Relaxed structures from a DFT study of a Si dangling bond (backed by three N) near the interface of Si3N4 on GaN(1-100)

They can include metastable forms and reference structures, such as a clean host or a free molecule. Learned potentials proposed many of the starting structures, and made any amorphous part.

A reaction's end (Ga80H19N150Si50, net moment 1 μB), relaxed in r2SCAN:
299
Lattice="12.7344 0 0 0 10.3688 0 -0.7444 -0.0573 24.4299" pbc="T T T"
H 7.712 9.912 -0.001
Ga 4.684 2.424 0.453
Ga 10.942 2.445 0.529
Ga 7.786 2.59 0.455
N 4.558 4.469 0.532
N 1.423 9.609 0.623
Ga 1.466 2.531 0.668
N 1.293 4.575 0.696
N 7.694 4.605 0.709
N 10.841 9.693 0.693
N 10.83 4.462 0.754
Ga 1.276 7.688 0.912
Ga 4.553 7.747 0.932
Ga 10.836 7.728 0.933
N 4.734 9.688 0.859
Ga 7.713 7.715 0.969
N 7.768 9.653 0.985
N 9.34 1.951 1.545
Ga 12.538 10.337 1.523
N 3.096 1.931 1.605
N 12.542 1.922 1.56
N 6.253 1.99 1.581
Ga 2.952 5.134 1.579
Ga 3.03 10.34 1.643
Ga 9.355 0.014 1.741
Ga 6.103 5.125 1.691
Ga 9.28 5.137 1.746
Ga 12.445 5.144 1.697
Ga 6.219 0.054 1.799
N 2.913 7.085 1.756
N 6.102 7.062 1.841
N 12.415 7.102 1.85
N 9.283 7.076 1.88
Ga 12.521 2.542 3.439
Ga 3.023 2.56 3.45
Ga 9.339 2.557 3.447
N 2.969 4.513 3.444
N 12.525 9.719 3.424
Ga 6.181 2.571 3.457
N 6.127 4.509 3.515
N 12.491 4.493 3.516
N 2.976 9.698 3.477
N 9.306 4.495 3.554
Ga 2.937 7.735 3.571
Ga 6.127 7.75 3.623
Ga 12.478 7.761 3.622
N 6.166 9.712 3.591
N 9.355 9.714 3.556
Ga 9.311 7.752 3.65
N 1.399 1.932 4.371
N 4.592 1.93 4.413
N 7.761 1.932 4.413
N 10.935 1.926 4.395
Ga 1.371 5.14 4.407
Ga 4.534 5.155 4.433
Ga 1.375 10.348 4.383
Ga 4.551 10.349 4.445
Ga 10.962 10.347 4.426
Ga 10.91 5.142 4.465
Ga 7.716 5.154 4.465
N 1.352 7.098 4.483
N 4.522 7.107 4.497
N 7.711 7.104 4.53
N 10.902 7.097 4.535
Ga 7.762 10.353 4.474
Ga 1.386 2.559 6.236
N 1.374 9.7 6.229
Ga 4.573 2.57 6.263
Ga 7.749 2.566 6.271
Ga 10.934 2.553 6.26
N 1.38 4.511 6.256
N 4.551 4.52 6.274
N 7.722 4.513 6.294
N 10.911 4.502 6.298
Ga 1.362 7.741 6.305
Ga 7.72 7.748 6.344
Ga 10.906 7.738 6.346
Ga 4.539 7.752 6.32
N 4.543 9.707 6.272
N 7.752 9.702 6.287
N 10.951 9.696 6.265
Ga 6.148 -0.015 7.167
N -0.198 1.916 7.187
N 2.973 1.932 7.185
N 6.156 1.939 7.21
N 9.345 1.921 7.195
Ga -0.215 5.133 7.197
Ga 9.312 5.14 7.227
Ga 2.964 5.153 7.206
Ga 6.136 5.159 7.224
N 2.949 7.106 7.223
N 6.125 7.112 7.245
N 9.305 7.093 7.247
N 12.509 7.089 7.22
Ga -0.195 10.331 7.189
Ga 2.949 10.346 7.178
Ga 9.353 10.336 7.175
Ga -0.193 2.532 9.048
Ga 2.981 2.581 9.033
N -0.211 4.483 9.032
Ga -0.244 7.722 9.043
Ga 2.95 7.754 9.046
N -0.183 9.678 9.025
N 2.958 9.709 9.01
N 6.15 9.722 8.977
N 9.343 9.677 8.985
Ga 9.344 2.549 9.05
Ga 6.162 2.59 9.067
N 2.983 4.529 9.052
N 6.144 4.533 9.061
N 9.292 4.497 9.065
Ga 9.283 7.723 9.078
Ga 6.13 7.767 9.076
Ga 4.564 0.03 9.87
Ga 7.754 -0.021 9.874
Ga 10.91 5.091 9.948
N 10.889 7.043 9.937
N 1.35 7.089 9.945
Ga 10.934 10.286 9.91
N 1.417 1.905 9.989
N 7.76 1.942 9.998
N 10.947 1.872 9.968
N 4.553 1.989 10.007
Ga 1.377 5.129 9.962
Ga 4.574 5.173 10.015
Ga 7.708 5.152 10.043
N 4.532 7.124 9.981
N 7.692 7.103 10.038
Ga 1.395 10.32 9.993
N 7.755 9.681 11.641
N 4.612 9.775 11.642
Ga 1.294 7.731 11.749
N 10.945 9.582 11.69
Ga 1.457 2.52 11.833
Ga 10.973 2.453 11.825
N 10.9 4.396 11.752
N 1.405 4.465 11.784
Ga 10.83 7.64 11.759
Ga 4.486 7.818 11.782
Ga 7.798 2.594 11.86
Ga 4.564 2.67 11.87
N 7.658 4.546 11.905
N 4.607 4.616 11.882
Ga 7.648 7.758 11.896
N 1.429 9.688 11.854
Ga 6.222 0.046 12.545
N 6.172 1.967 12.649
N -0.305 6.956 12.63
Ga 9.358 10.143 12.621
N -0.098 1.847 12.749
Ga -0.237 4.957 12.707
N 2.852 7.099 12.704
N 9.382 1.732 12.789
Ga 9.332 4.958 12.787
Ga 2.941 5.165 12.764
N 9.268 6.941 12.765
Ga -0.231 10.242 12.752
Ga 3.135 10.331 12.765
N 5.998 7.367 12.937
N 3.033 1.924 12.974
Ga 6.119 5.298 13.043
H 6.162 2.146 13.656
N 3.836 9.168 14.146
H 11.96 9.892 14.139
Si 2.666 7.981 14.228
N 8.962 9.202 14.21
N -0.311 4.04 14.349
Si -0.3 7.416 14.297
N 9.3 3.883 14.371
N 3.165 4.344 14.415
Si 9.277 7.544 14.443
Si 5.447 8.556 14.364
N 6.364 9.972 14.373
Si 9.58 2.192 14.509
Si -0.106 2.378 14.457
Si 2.912 2.656 14.643
N 1.053 8.45 14.609
N 6.019 4.996 14.993
N 10.88 7.514 14.962
N 11.165 1.777 15.127
Si 7.871 10.043 15.186
N 1.402 2.141 15.39
N 0.286 6.285 15.419
Si 4.476 4.415 15.522
N 8.424 6.326 15.493
H 11.17 0.859 15.559
N 8.575 1.233 15.625
N 2.869 7.144 15.689
N 4.275 2.643 15.798
Si -0.356 4.82 15.85
N 5.564 7.571 15.759
Si 9.182 4.686 15.855
H 10.936 7.288 15.948
Si 6.762 6.31 16.034
Si 1.268 7.446 16.093
H 7.326 3.523 16.438
N 10.78 4.854 16.515
N 7.68 9.045 16.546
Si 4.183 7.1 16.696
H 6.702 8.813 16.693
N 2.229 0.102 16.883
N 8.246 3.566 16.878
N 4.256 5.357 16.989
Si 1.622 1.751 17.133
H 1.599 4.857 17.104
N 0.657 4.496 17.228
Si 8.64 1.888 17.294
Si 4.429 2.226 17.463
N 0.78 8.031 17.563
H 9.9 9.76 17.573
Si 1.03 9.729 17.84
N 6.611 6.249 17.892
Si 8.526 9.462 17.946
N 12.032 9.964 17.914
N 4.786 0.583 18.021
N 2.857 2.5 18.138
Si 10.864 5.347 18.124
N 3.821 8.077 18.086
Si 3.423 9.835 18.095
N 5.628 3.276 18.23
Si 5.375 5.077 18.247
N 7.736 0.663 18.305
N 0.238 2 18.263
N 10.092 2.123 18.269
N 10.896 7.045 18.301
Si 12.06 8.238 18.455
Si 11.493 1.06 18.694
Si 0.382 3.698 18.722
Si 6.208 0.262 19.026
N 9.334 5.136 18.974
N 8.451 8.077 18.965
N 11.58 4.216 19.234
N 2.079 9.856 19.229
H 0.847 6.221 19.251
Si 6.851 7.498 19.277
Si 9.962 3.523 19.406
Si 9.532 6.844 19.39
Si 3.398 6.965 19.424
N 6.027 8.991 19.401
N 4.776 5.835 19.711
H 0.291 6.314 19.735
Si 5.808 2.759 19.899
Si 2.776 2.855 19.864
N 1.601 4.139 19.909
H 7.509 4.358 19.896
N -0.175 8.434 20.064
H 5.307 8.917 20.115
N 11.03 0.478 20.354
N 6.026 1.164 20.507
N 4.327 3.247 20.505
Si 1.466 8.952 20.515
N 6.96 3.838 20.586
N 2.805 7.846 20.814
N 9.453 2.844 20.933
N 2.124 1.794 21.015
H 12.082 3.353 20.956
N 9.974 6.89 21.009
N 6.879 7.214 21.006
Si 4.793 4.779 21.118
H 10.672 6.171 21.223
Si 11.859 9.541 21.169
H 7.026 6.259 21.294
H 2.776 1.124 21.4
Si 1.764 4.974 21.45
Si 10.618 1.722 21.556
N -0.63 2.533 21.553
N 0.683 9.797 21.815
Si 8.027 3.237 21.881
N 3.361 5.2 21.876
Si 0.962 2.318 22.155
Si 5.888 1.008 22.297
N 1.161 6.386 22.348
Si 9.781 7.833 22.387
Si 6.931 8.262 22.443
H 11.561 3.898 22.475
Si 2.607 7.458 22.507
N 10.971 9.071 22.531
N 8.505 9.034 22.643
N 1.218 3.919 22.654
N 5.583 4.839 22.696
N 5.734 9.583 22.669
N 7.119 2.102 22.906
N 8.447 4.607 22.86
N 11.45 4.846 22.858
N 2.679 9.186 23.11
N 10.136 1.329 23.195
N 4.429 1.256 23.305
Si 0.332 5.193 23.419
Si 4.072 5.29 23.432
Si 9.824 10.028 23.387
Si 1.206 10.083 23.391
Si 6.992 5.332 23.533
Si 4.18 9.922 23.534
N 1.018 1.392 23.572
Si 9.952 5.161 23.582
N 9.896 6.825 23.733
N 3.736 6.924 23.678
N 6.89 7.03 23.654
H 0.027 6.813 24.085

A reaction's end (Ga80H19N150Si50, net moment 1 μB), relaxed in r2SCAN:
299
Lattice="12.7344 0 0 0 10.3688 0 -0.7444 -0.0573 24.4299" pbc="T T T"
H 7.722 9.924 0.002
Ga 4.691 2.442 0.479
Ga 10.941 2.429 0.534
Ga 7.788 2.587 0.455
N 4.521 4.491 0.529
N 1.449 9.641 0.605
Ga 1.467 2.49 0.744
N 1.291 4.537 0.745
N 10.813 4.452 0.745
N 7.66 4.604 0.672
N 10.848 9.681 0.685
Ga 1.42 7.703 0.789
Ga 10.861 7.721 0.911
N 4.768 9.705 0.885
Ga 7.742 7.711 0.963
Ga 4.616 7.768 1.002
N 7.782 9.65 0.983
N 9.341 1.944 1.538
Ga 12.547 10.32 1.528
N 3.113 1.931 1.629
N 12.535 1.906 1.57
N 6.261 1.999 1.589
Ga 2.966 5.136 1.634
Ga 9.367 0.008 1.748
Ga 6.104 5.128 1.703
Ga 9.258 5.128 1.737
Ga 12.422 5.127 1.71
N 12.531 7.092 1.685
Ga 3.059 10.344 1.674
Ga 6.251 0.064 1.83
N 2.962 7.086 1.768
N 6.154 7.06 1.867
N 9.317 7.068 1.866
N 12.539 9.695 3.405
Ga 9.343 2.546 3.453
Ga 12.522 2.53 3.456
Ga 3.032 2.552 3.483
Ga 6.19 2.568 3.476
N 2.975 4.505 3.467
N 6.129 4.505 3.518
N 9.302 4.487 3.54
N 12.493 4.488 3.513
Ga 12.527 7.737 3.536
N 2.991 9.69 3.489
Ga 2.957 7.731 3.589
Ga 9.331 7.744 3.644
N 6.183 9.708 3.607
N 9.366 9.704 3.555
Ga 6.156 7.748 3.652
N 1.401 1.92 4.378
N 4.603 1.924 4.428
N 7.77 1.925 4.42
N 10.94 1.912 4.396
Ga 1.373 5.131 4.423
Ga 1.381 10.335 4.389
Ga 10.976 10.33 4.425
Ga 7.722 5.145 4.475
Ga 10.909 5.134 4.462
Ga 4.545 5.151 4.455
N 1.362 7.086 4.466
N 4.543 7.102 4.506
N 7.741 7.094 4.537
N 10.948 7.09 4.48
Ga 4.566 10.343 4.465
Ga 7.78 10.348 4.49
Ga 1.388 2.547 6.25
N 1.378 9.689 6.231
Ga 10.937 2.542 6.265
Ga 4.579 2.562 6.281
Ga 7.755 2.558 6.283
N 1.381 4.5 6.264
N 4.556 4.512 6.287
N 7.725 4.504 6.3
N 10.912 4.494 6.293
Ga 1.364 7.732 6.299
Ga 4.548 7.745 6.334
Ga 10.927 7.727 6.317
N 4.551 9.699 6.285
N 7.759 9.693 6.298
N 10.958 9.684 6.26
Ga 7.734 7.741 6.354
N -0.197 1.906 7.194
N 2.977 1.923 7.194
N 6.163 1.931 7.222
N 9.35 1.911 7.202
Ga -0.216 5.124 7.2
Ga 2.966 5.146 7.215
Ga 9.316 5.133 7.23
Ga 6.141 5.152 7.236
N -0.22 7.078 7.215
N 2.951 7.099 7.224
N 9.328 7.085 7.237
Ga -0.192 10.321 7.193
Ga 2.951 10.338 7.186
Ga 6.155 10.347 7.179
Ga 9.363 10.326 7.181
N 6.136 7.105 7.254
Ga 2.981 2.574 9.041
N -0.215 4.476 9.037
Ga -0.245 7.715 9.041
Ga 2.949 7.747 9.049
N -0.185 9.67 9.031
N 2.957 9.702 9.019
N 6.15 9.715 8.989
N 9.343 9.669 8.991
Ga -0.195 2.524 9.054
Ga 9.343 2.543 9.056
Ga 6.163 2.584 9.076
N 2.982 4.523 9.062
N 6.142 4.527 9.074
N 9.288 4.491 9.069
Ga 9.289 7.716 9.074
Ga 6.132 7.762 9.084
Ga 4.563 0.025 9.877
Ga 10.905 5.086 9.949
N 10.889 7.037 9.943
N 1.348 7.083 9.95
Ga 7.756 10.342 9.881
Ga 10.933 10.279 9.914
N 1.416 1.899 9.997
N 7.761 1.936 10.008
N 10.945 1.865 9.976
N 4.553 1.984 10.018
Ga 1.374 5.124 9.962
Ga 7.706 5.149 10.05
Ga 4.572 5.169 10.024
N 4.53 7.12 9.992
N 7.696 7.099 10.045
Ga 1.393 10.314 9.996
Ga 1.286 7.729 11.75
N 10.936 9.577 11.698
N 7.749 9.678 11.652
N 4.605 9.772 11.653
Ga 10.965 2.45 11.825
Ga 1.453 2.519 11.833
N 10.888 4.393 11.757
N 1.398 4.464 11.789
Ga 10.82 7.637 11.762
Ga 4.477 7.815 11.79
Ga 7.791 2.593 11.864
Ga 4.562 2.67 11.873
N 7.647 4.546 11.917
N 4.599 4.619 11.898
Ga 7.639 7.754 11.901
N 1.423 9.685 11.863
Ga 6.215 0.045 12.55
N -0.315 6.957 12.639
Ga 9.35 10.14 12.629
N -0.104 1.841 12.748
N 6.167 1.966 12.658
Ga -0.246 4.957 12.698
N 2.839 7.104 12.723
Ga -0.24 10.238 12.75
N 9.375 1.73 12.8
Ga 9.322 4.956 12.79
Ga 2.93 5.168 12.769
N 9.257 6.939 12.782
Ga 3.127 10.333 12.768
N 3.031 1.928 12.982
N 5.986 7.371 12.958
Ga 6.109 5.302 13.053
H 6.158 2.145 13.664
H 11.959 9.895 14.143
Si 2.649 7.993 14.243
N 3.821 9.177 14.164
N 8.954 9.205 14.228
N -0.328 4.029 14.336
Si -0.316 7.417 14.302
Si -0.117 2.369 14.448
N 9.277 3.884 14.381
N 3.141 4.352 14.429
Si 5.432 8.561 14.374
N 6.352 9.975 14.383
Si 9.569 2.194 14.513
Si 9.262 7.546 14.454
Si 2.908 2.66 14.639
N 1.032 8.45 14.635
N 5.995 5.012 15.019
N 10.865 7.51 14.976
N 11.156 1.777 15.134
Si 7.857 10.048 15.193
N 1.398 2.121 15.379
N 0.269 6.277 15.42
H 11.156 0.846 15.535
Si 4.45 4.433 15.536
N 8.401 6.332 15.522
N 8.561 1.238 15.634
N 2.855 7.162 15.71
N 4.269 2.659 15.805
Si -0.385 4.813 15.826
N 5.546 7.589 15.789
Si 9.152 4.688 15.861
H 10.925 7.291 15.963
Si 6.736 6.318 16.055
Si 1.248 7.433 16.103
H 7.298 3.525 16.452
N 10.759 4.847 16.51
N 7.662 9.062 16.562
Si 4.163 7.12 16.719
H 6.683 8.824 16.7
N 2.204 0.051 16.882
N 8.218 3.569 16.894
N 4.215 5.376 17.006
Si 1.606 1.699 17.098
H 1.579 4.808 17.061
N 0.632 4.462 17.187
Si 8.619 1.891 17.296
Si 4.42 2.225 17.459
N 0.781 7.982 17.6
H 9.879 9.778 17.591
N 6.561 6.266 17.94
Si 1.015 9.687 17.853
N 12.018 9.904 17.949
N 4.777 0.58 18.004
Si 8.505 9.478 17.96
N 2.84 2.429 18.123
Si 10.855 5.325 18.12
N 3.794 8.094 18.125
Si 3.409 9.842 18.101
N 0.206 1.942 18.21
N 7.718 0.682 18.327
N 10.078 2.102 18.269
N 5.556 3.305 18.279
Si 5.308 5.105 18.28
N 10.896 7.016 18.324
Si 12.069 8.188 18.497
Si 0.342 3.629 18.641
Si 11.468 1.019 18.679
Si 6.182 0.299 19.037
N 9.329 5.114 18.972
H 2.203 6.234 18.97
N 8.444 8.075 18.966
N 11.578 4.186 19.215
N 2.061 9.858 19.245
Si 6.837 7.528 19.284
Si 9.953 3.502 19.4
Si 9.509 6.823 19.378
N 6.03 9.03 19.431
Si 3.324 7.036 19.464
N 4.648 5.88 19.722
Si 2.754 2.781 19.837
N 1.557 4 19.813
H 7.517 4.33 19.862
Si 5.747 2.825 19.955
N -0.167 8.375 20.116
H 5.34 8.957 20.174
N 11.036 0.466 20.358
N 5.93 1.206 20.51
N 4.243 3.325 20.552
N 6.988 3.818 20.57
Si 1.447 8.996 20.555
N 9.478 2.844 20.943
H 12.082 3.308 20.885
N 2.698 7.849 20.915
H 0.681 6.066 20.988
N 9.929 6.864 21.003
N 6.831 7.224 21.003
N 2.147 1.775 21.066
Si 4.567 4.891 21.133
Si 1.605 4.955 21.216
H 10.616 6.138 21.215
Si 11.838 9.523 21.18
H 6.958 6.26 21.276
H 2.866 1.255 21.561
Si 10.63 1.712 21.561
N -0.621 2.543 21.553
Si 8.029 3.237 21.861
N 3.127 5.413 21.901
N 0.65 9.799 21.861
Si 0.968 2.363 22.157
Si 5.883 1.033 22.297
H 11.556 3.949 22.405
Si 9.736 7.815 22.374
Si 6.907 8.27 22.443
N 10.955 9.023 22.529
N 1.211 4.017 22.588
N 5.456 4.889 22.65
Si 2.664 7.585 22.64
N 8.489 9.032 22.631
N 5.733 9.609 22.675
N 8.408 4.617 22.842
H 0.171 7.272 22.822
N 7.124 2.112 22.891
N 11.449 4.856 22.889
N 2.709 9.29 23.131
N 10.156 1.302 23.187
N 4.44 1.297 23.317
N 0.917 6.829 23.372
Si 9.823 10.009 23.387
Si 1.224 10.16 23.408
Si 0.305 5.05 23.538
Si 3.985 5.338 23.454
Si 6.922 5.33 23.496
N 1.043 1.47 23.582
Si 9.911 5.152 23.585
N 6.869 7.028 23.641
Si 4.217 9.973 23.575
N 9.876 6.815 23.717
N 3.805 6.991 23.724

A reaction's end (Ga80H17N150Si50, net moment 1 μB), relaxed in r2SCAN:
297
Lattice="12.7344 0 0 0 10.3688 0 -0.7444 -0.0573 24.4299" pbc="T T T"
H 7.712 9.913 0
Ga 4.685 2.425 0.452
Ga 10.943 2.443 0.527
Ga 7.787 2.59 0.454
N 4.557 4.47 0.533
N 1.423 9.613 0.616
Ga 1.466 2.532 0.662
N 1.294 4.576 0.692
N 7.694 4.605 0.707
N 10.843 9.691 0.695
N 10.829 4.459 0.754
Ga 1.276 7.691 0.912
Ga 10.835 7.727 0.936
Ga 4.555 7.75 0.936
N 4.736 9.691 0.861
Ga 7.714 7.714 0.968
N 7.769 9.653 0.985
N 9.341 1.95 1.544
Ga 12.54 10.337 1.522
N 3.095 1.932 1.602
N 12.544 1.922 1.557
N 6.254 1.991 1.581
Ga 2.951 5.136 1.579
Ga 3.031 10.341 1.641
Ga 9.356 0.013 1.74
Ga 6.104 5.126 1.691
Ga 9.279 5.136 1.746
Ga 12.445 5.143 1.696
Ga 6.221 0.055 1.8
N 2.912 7.087 1.755
N 6.104 7.062 1.842
N 9.282 7.075 1.882
N 12.415 7.102 1.851
Ga 12.521 2.542 3.437
Ga 3.023 2.561 3.447
Ga 9.339 2.557 3.446
N 2.969 4.514 3.443
N 12.526 9.719 3.424
Ga 6.182 2.572 3.458
N 6.127 4.51 3.515
N 12.492 4.493 3.515
N 2.976 9.7 3.475
N 9.306 4.495 3.554
Ga 2.936 7.736 3.571
Ga 6.128 7.751 3.624
Ga 12.478 7.761 3.623
N 6.167 9.713 3.592
N 9.356 9.715 3.556
Ga 9.311 7.752 3.651
N 1.4 1.933 4.37
N 4.592 1.931 4.412
N 7.761 1.933 4.413
N 10.937 1.927 4.394
Ga 1.371 5.141 4.407
Ga 4.533 5.156 4.433
Ga 1.376 10.349 4.382
Ga 4.551 10.35 4.444
Ga 10.963 10.348 4.426
Ga 10.911 5.143 4.464
Ga 7.716 5.154 4.466
N 1.352 7.099 4.484
N 4.522 7.108 4.497
N 7.712 7.104 4.531
N 10.902 7.098 4.536
Ga 7.763 10.354 4.474
Ga 1.386 2.56 6.236
N 1.374 9.702 6.229
Ga 4.572 2.571 6.263
Ga 7.749 2.567 6.271
Ga 10.934 2.554 6.259
N 1.38 4.512 6.256
N 4.551 4.522 6.273
N 7.722 4.514 6.294
N 10.911 4.503 6.298
Ga 1.363 7.742 6.305
Ga 7.72 7.749 6.345
Ga 10.906 7.739 6.347
Ga 4.539 7.753 6.321
N 4.543 9.709 6.271
N 7.752 9.703 6.288
N 10.951 9.697 6.265
Ga 6.148 -0.014 7.167
N -0.198 1.917 7.187
N 2.973 1.934 7.185
N 6.156 1.94 7.21
N 9.345 1.922 7.195
Ga -0.215 5.135 7.196
Ga 9.312 5.141 7.227
Ga 2.964 5.155 7.206
Ga 6.136 5.16 7.224
N 2.949 7.108 7.223
N 6.125 7.114 7.246
N 9.306 7.094 7.248
N 12.509 7.09 7.22
Ga -0.194 10.332 7.189
Ga 2.949 10.348 7.178
Ga 9.353 10.338 7.175
Ga -0.193 2.534 9.048
Ga 2.981 2.583 9.033
N -0.211 4.485 9.032
Ga -0.244 7.724 9.044
Ga 2.95 7.755 9.046
N -0.183 9.68 9.025
N 2.958 9.711 9.01
N 6.149 9.724 8.977
N 9.343 9.679 8.985
Ga 6.162 2.592 9.067
Ga 9.344 2.551 9.05
N 2.983 4.531 9.052
N 6.143 4.534 9.062
N 9.292 4.498 9.065
Ga 9.283 7.725 9.079
Ga 6.13 7.769 9.076
Ga 4.564 0.032 9.871
Ga 7.754 -0.019 9.874
Ga 10.91 5.093 9.948
N 10.89 7.045 9.937
N 1.35 7.09 9.945
Ga 10.934 10.288 9.909
N 1.417 1.907 9.99
N 7.76 1.944 9.998
N 10.947 1.874 9.968
N 4.553 1.99 10.008
Ga 1.377 5.131 9.962
Ga 4.574 5.175 10.016
Ga 7.708 5.154 10.043
N 4.532 7.126 9.982
N 7.692 7.105 10.038
Ga 1.395 10.322 9.993
N 7.755 9.683 11.64
N 4.612 9.778 11.643
Ga 1.294 7.733 11.749
N 10.945 9.584 11.689
Ga 1.457 2.523 11.834
Ga 10.973 2.456 11.825
N 10.9 4.398 11.752
N 1.404 4.468 11.784
Ga 10.83 7.642 11.759
Ga 4.486 7.82 11.783
Ga 7.798 2.596 11.86
Ga 4.564 2.672 11.871
N 7.657 4.548 11.905
N 4.606 4.619 11.883
Ga 7.648 7.76 11.896
N 1.429 9.69 11.854
Ga 6.222 0.048 12.546
N 6.172 1.97 12.65
N -0.305 6.961 12.632
Ga 9.357 10.145 12.62
N -0.098 1.848 12.749
Ga -0.237 4.961 12.708
N 2.851 7.102 12.705
Ga -0.232 10.244 12.75
N 9.382 1.734 12.789
Ga 9.331 4.96 12.787
Ga 2.94 5.168 12.765
N 9.269 6.942 12.766
Ga 3.135 10.333 12.766
N 5.998 7.37 12.938
N 3.032 1.927 12.975
Ga 6.119 5.3 13.044
H 6.162 2.148 13.656
N 3.837 9.171 14.148
H 11.962 9.89 14.136
Si 2.666 7.984 14.23
N 8.961 9.204 14.209
N -0.314 4.04 14.347
Si -0.3 7.423 14.299
N 9.297 3.884 14.37
N 3.164 4.345 14.415
Si 9.277 7.546 14.444
Si 5.448 8.558 14.364
N 6.365 9.975 14.375
Si 9.579 2.193 14.51
Si -0.106 2.379 14.457
Si 2.911 2.658 14.645
N 1.054 8.454 14.618
N 6.018 4.998 14.993
N 10.88 7.52 14.965
N 11.166 1.778 15.128
Si 7.872 10.046 15.187
N 1.401 2.142 15.392
N 0.284 6.286 15.414
Si 4.475 4.418 15.522
N 8.423 6.327 15.492
H 11.169 0.859 15.556
N 8.578 1.234 15.628
N 2.872 7.14 15.686
N 4.276 2.645 15.798
Si -0.362 4.824 15.845
N 5.566 7.574 15.76
Si 9.178 4.686 15.854
Si 6.762 6.312 16.034
H 10.936 7.301 15.953
Si 1.271 7.438 16.095
H 7.327 3.518 16.448
N 10.776 4.854 16.514
N 7.685 9.047 16.547
Si 4.184 7.102 16.695
H 6.708 8.809 16.692
N 2.227 0.104 16.892
N 8.249 3.565 16.882
N 4.257 5.36 16.989
Si 1.618 1.753 17.137
H 1.586 4.881 17.113
N 0.647 4.508 17.225
Si 8.647 1.887 17.299
Si 4.428 2.231 17.463
N 0.797 8.008 17.577
H 9.904 9.764 17.575
Si 1.039 9.715 17.849
N 6.612 6.252 17.892
Si 8.53 9.464 17.948
N 12.046 9.947 17.939
N 4.784 0.59 18.024
N 2.853 2.516 18.133
Si 10.86 5.346 18.122
N 3.824 8.078 18.085
Si 3.427 9.835 18.099
N 5.627 3.279 18.231
Si 5.376 5.081 18.247
N 7.739 0.665 18.308
N 0.236 2.009 18.267
N 10.101 2.119 18.276
N 10.899 7.041 18.303
Si 12.081 8.21 18.473
Si 11.503 1.051 18.704
Si 0.375 3.715 18.717
Si 6.208 0.267 19.028
N 9.331 5.134 18.976
N 8.454 8.076 18.965
N 11.58 4.23 19.24
N 2.086 9.849 19.236
Si 6.852 7.501 19.276
Si 9.965 3.523 19.411
Si 9.533 6.843 19.392
Si 3.392 6.965 19.423
N 6.029 8.995 19.401
N 4.774 5.839 19.709
Si 2.765 2.899 19.849
Si 5.802 2.765 19.901
N 1.592 4.205 19.887
H 7.51 4.355 19.895
N -0.149 8.363 20.082
H 5.308 8.919 20.115
N 11.042 0.453 20.359
N 6.019 1.169 20.508
N 4.321 3.26 20.5
Si 1.481 8.933 20.519
N 6.962 3.836 20.586
N 2.829 7.848 20.823
N 9.454 2.834 20.933
N 2.105 1.829 20.988
H 12.063 3.365 20.964
N 9.976 6.889 21.011
N 6.88 7.216 21.005
Si 4.787 4.789 21.118
H 10.691 6.184 21.216
Si 11.87 9.505 21.169
H 7.025 6.259 21.292
H 2.76 1.15 21.353
Si 1.754 5.002 21.447
N -0.637 2.533 21.543
Si 10.62 1.707 21.553
N 0.692 9.79 21.805
Si 8.028 3.234 21.879
N 3.355 5.207 21.879
Si 0.955 2.331 22.146
Si 5.888 1.009 22.297
N 1.161 6.404 22.355
Si 9.781 7.828 22.39
Si 6.933 8.264 22.443
H 11.557 3.903 22.478
Si 2.616 7.463 22.514
N 10.98 9.057 22.538
N 1.206 3.934 22.639
N 8.511 9.033 22.642
N 5.58 4.841 22.695
N 5.737 9.585 22.671
N 7.121 2.101 22.907
N 8.446 4.605 22.859
N 11.446 4.851 22.859
N 2.683 9.19 23.112
N 10.142 1.321 23.195
N 4.43 1.259 23.304
Si 0.328 5.204 23.419
Si 4.071 5.292 23.433
Si 9.832 10.021 23.388
Si 1.21 10.088 23.383
Si 6.991 5.332 23.53
Si 4.184 9.926 23.535
N 1.021 1.399 23.559
Si 9.949 5.159 23.583
N 9.888 6.822 23.738
N 3.742 6.926 23.684
N 6.891 7.03 23.652
H 0.014 6.809 24.092
